Relaxed point defects in Ca4PtZn3 (Pmm2)

Each is one defect in a periodic cell, named by the atoms that it adds and removes. Nearby atoms may have rearranged, and its site needn't be the most stable one. Unless it was free, the lattice is the bulk crystal's, which may come from another functional.

One interstitial H atom (Ca16HPt4Zn12), relaxed in r2SCAN with the lattice free:
33
Lattice="0 8.6374 0 8.4439 -12.9561 0.0028 -0.0038 12.9561 -11.069" pbc="T T T"
Ca 0.033 12.957 -11.01
Zn 6.297 2.154 -10.054
Zn 6.297 6.485 -10.054
Zn 2.106 10.796 -10.027
Zn 2.106 15.118 -10.027
Zn 6.354 4.319 -8.69
Zn 2.101 8.638 -8.608
Zn 6.251 8.638 -8.644
Zn 2.049 12.957 -8.603
Ca 8.373 -2.174 -7.713
Ca 8.373 2.175 -7.713
Ca 4.197 6.417 -7.687
Ca 4.197 10.859 -7.687
H 3.279 4.319 -7.301
Ca 6.313 0.001 -5.263
Ca 2.116 4.319 -5.283
Ca 2.105 8.638 -5.265
Ca 6.334 4.319 -5.231
Zn 8.439 -6.477 -4.46
Zn 8.439 -2.16 -4.46
Zn 4.216 2.158 -4.435
Zn 4.216 6.48 -4.435
Pt 8.439 -8.637 -3.112
Pt 4.221 0.001 -3.093
Pt 4.215 4.319 -3.094
Pt 0.01 8.638 -3.089
Ca 6.342 -6.464 -2.232
Ca 6.342 -2.172 -2.232
Ca 2.098 2.155 -2.247
Ca 2.098 6.483 -2.247
Ca 4.189 -4.318 -0.013
Ca 4.214 0.001 -0.043
Ca 0.015 4.319 -0.023

One Zn vacancy (Ca24Pt6Zn17), relaxed in r2SCAN:
47
Lattice="-4.1755 8.7281 0 0 -4.3641 -11.0592 -8.3511 -4.3641 11.0592" pbc="T T T"
Zn -2.07 -4.364 -8.643
Zn -2.085 0.001 -8.642
Ca -4.163 -2.193 -7.702
Ca -4.166 2.175 -7.7
Ca -6.265 -0.023 -5.252
Ca -2.01 -0.042 -5.232
Ca -6.195 4.372 -5.231
Zn -4.13 -2.197 -4.454
Zn -4.153 2.135 -4.464
Zn -8.345 2.184 -4.457
Pt -4.144 -4.367 -3.123
Pt -8.386 0.005 -3.128
Pt -4.138 -0.032 -3.117
Pt -4.179 4.234 -3.015
Ca -6.265 -2.184 -2.265
Ca -1.93 -2.187 -2.317
Ca -6.276 -6.514 -2.249
Ca -6.252 2.152 -2.24
Ca -2.09 2.181 -2.233
Ca -8.351 -8.699 0.007
Ca -8.384 -4.328 -0.035
Ca -4.146 -4.336 -0.034
Ca -8.38 -0.019 -0.039
Ca -4.149 -0.033 -0.02
Ca -4.179 4.336 0.014
Zn -10.474 -2.177 1.018
Zn -6.262 -2.177 1.023
Zn -10.411 2.203 1.005
Zn -6.273 2.163 1.034
Zn -2.106 2.181 1.027
Zn -6.231 6.539 1.029
Zn -6.267 -4.349 2.388
Zn -10.445 0.015 2.407
Zn -6.27 -0.006 2.398
Zn -6.258 4.355 2.412
Ca -8.345 -6.532 3.244
Ca -8.368 -2.173 3.334
Ca -4.164 -2.184 3.348
Ca -8.362 2.182 3.347
Ca -10.522 0.042 5.823
Ca -6.26 0.019 5.802
Ca -10.501 4.365 5.819
Zn -8.377 -2.136 6.586
Zn -8.393 2.197 6.604
Pt -8.396 0.03 7.93
Pt -8.349 -4.234 8.04
Ca -10.603 2.19 8.735
